Relaxed structures: Rb2CuF5

In Rb2CuF5, one F atom in 20 (5-fold site) was replaced by S or Cl. All runs used one cell of 32 atoms, in which the atoms and the lattice relaxed.

Rb2CuF5 (P4/mmm), spin-polarized, relaxed in HSE06 (our DFT code):
{"group": "P4/mmm", "cell": {"a": 6.267, "c": 3.853}, "sites": [["Cu", "1a", 0, 0, 0], ["F", "1b", 0, 0, 0.5], ["F", "4j", 0.2112, 0.2112, 0], ["Rb", "2e", 0, 0.5, 0.5]]}

Rb2CuF5 (P4/mmm), spin-polarized, relaxed in r2SCAN+D4 (our DFT code):
{"group": "P4/mmm", "cell": {"a": 6.143, "c": 3.834}, "sites": [["Cu", "1a", 0, 0, 0], ["F", "1b", 0, 0, 0.5], ["F", "4j", 0.2159, 0.2159, 0], ["Rb", "2e", 0, 0.5, 0.5]]}

Rb2CuF5 (P4/mmm), spin-polarized, relaxed in LDA+U (SIESTA):
{"group": "P4/mmm", "cell": {"a": 5.904, "c": 3.794}, "sites": [["Cu", "1a", 0, 0, 0], ["F", "1b", 0, 0, 0.5], ["F", "4j", 0.2242, 0.2242, 0], ["Rb", "2e", 0, 0.5, 0.5]]}

Cl substituting for F (5-fold site) in Rb2CuF5 (P4/mmm), 1 in 20, spin-polarized, relaxed in HSE06 (our DFT code):
32
Lattice="0 0 8.2152 -6.3274 6.3274 0 -5.9992 -5.9992 0" pbc="T T T"
Cl -4.345 -4.345 0
F -1.356 -1.356 0
F -7.419 -1.091 0
F -4.903 -1.081 0
Cu -0.01 -0.01 0
Cu -6.154 0.173 0
F -1.344 1.333 0
F -7.409 1.425 0
F -4.894 1.433 0
F -4.994 4.984 0
F -0.015 -0.015 1.894
Rb -3.085 0.031 2.04
Rb -6.297 3.243 2.04
Rb -6.216 -2.856 2.134
Rb -9.184 0.111 2.134
F -6.159 0.169 2.217
F -4.76 -4.76 4.108
F -1.27 -1.27 4.108
F -7.496 -1.169 4.108
F -4.82 -1.17 4.108
Cu -0.013 -0.013 4.108
Cu -6.146 0.182 4.108
F -1.285 1.249 4.108
F -7.497 1.508 4.108
F -4.816 1.511 4.108
F -5.078 5.042 4.108
F -6.159 0.169 5.999
Rb -6.216 -2.856 6.081
Rb -9.184 0.111 6.081
Rb -3.085 0.031 6.175
Rb -6.297 3.243 6.175
F -0.015 -0.015 6.321

Cl substituting for F (5-fold site) in Rb2CuF5 (P4/mmm), 1 in 20, spin-polarized, relaxed in PBEsol (our DFT code):
32
Lattice="0 0 8.0998 -6.2163 6.2163 0 -5.8966 -5.8966 0" pbc="T T T"
Cu -5.886 -5.886 0
F -7.23 -4.542 0
Cl -4.245 -4.245 0
F -1.342 -1.342 0
F -7.345 -1.129 0
F -4.806 -1.119 0
F -10.759 -1.014 0
Cu -6.062 0.155 0
F -7.335 1.41 0
F -4.782 1.434 0
F -5.895 -5.895 1.911
Rb -3.031 0.044 2.021
Rb -6.173 3.185 2.021
Rb -6.116 -2.815 2.119
Rb -9.031 0.1 2.119
F -6.052 0.164 2.147
F -4.643 -4.643 4.05
F -1.286 -1.286 4.05
F -7.397 -1.18 4.05
F -4.704 -1.183 4.05
Cu -0.015 -0.015 4.05
Cu -6.04 0.176 4.05
F -1.325 1.277 4.05
F -7.4 1.512 4.05
F -4.702 1.515 4.05
F -4.939 4.892 4.05
Rb -6.116 -2.815 5.981
Rb -9.031 0.1 5.981
F -6.052 0.164 5.952
Rb -3.031 0.044 6.078
Rb -6.173 3.185 6.078
F -5.895 -5.895 6.189

Cl substituting for F (5-fold site) in Rb2CuF5 (P4/mmm), 1 in 20, spin-polarized, relaxed in r2SCAN (our DFT code):
32
Lattice="0 0 8.1119 -6.2563 6.2563 0 -5.8878 -5.8878 0" pbc="T T T"
Cu -5.88 -5.88 0
F -7.22 -4.542 0
Cl -4.214 -4.214 0
F -1.34 -1.34 0
F -7.354 -1.097 0
F -4.82 -1.087 0
F -10.798 -0.964 0
Cu -6.073 0.183 0
F -7.343 1.436 0
F -4.797 1.459 0
F -0.002 -0.002 1.904
Rb -3.043 0.046 2.014
Rb -6.21 3.213 2.014
Rb -6.129 -2.793 2.111
Rb -9.049 0.128 2.111
F -6.066 0.19 2.154
F -4.644 -4.644 4.056
F -1.28 -1.28 4.056
F -4.724 -1.152 4.056
F -7.405 -1.149 4.056
Cu -0.016 -0.016 4.056
Cu -6.053 0.204 4.056
F -1.309 1.259 4.056
F -7.409 1.532 4.056
F -4.719 1.537 4.056
F -4.997 4.947 4.056
Rb -6.129 -2.793 6.001
Rb -9.049 0.128 6.001
F -6.066 0.19 5.958
Rb -3.043 0.046 6.098
Rb -6.21 3.213 6.098
F -0.002 -0.002 6.208

Cl substituting for F (5-fold site) in Rb2CuF5 (P4/mmm), 1 in 20, spin-polarized, relaxed in r2SCAN+D4 (our DFT code):
32
Lattice="0 0 8.1084 -6.225 6.225 0 -5.8433 -5.8433 0" pbc="T T T"
Cu -5.832 -5.832 0
F -7.173 -4.495 0
Cl -4.165 -4.165 0
F -1.336 -1.336 0
F -7.314 -1.089 0
F -4.785 -1.079 0
F -10.72 -0.948 0
Cu -6.036 0.189 0
F -7.304 1.44 0
F -4.762 1.463 0
F -5.842 -5.842 1.903
Rb -3.024 0.048 2.012
Rb -6.177 3.201 2.012
Rb -6.09 -2.77 2.109
Rb -8.995 0.135 2.109
F -6.027 0.198 2.155
F -4.601 -4.601 4.054
F -1.279 -1.279 4.054
F -7.365 -1.14 4.054
F -4.688 -1.144 4.054
Cu -0.017 -0.017 4.054
Cu -6.014 0.211 4.054
F -1.308 1.254 4.054
F -7.369 1.537 4.054
F -4.682 1.543 4.054
F -4.971 4.917 4.054
Rb -6.09 -2.77 5.999
Rb -8.995 0.135 5.999
F -6.027 0.198 5.954
Rb -3.024 0.048 6.097
Rb -6.177 3.201 6.097
F -5.842 -5.842 6.205
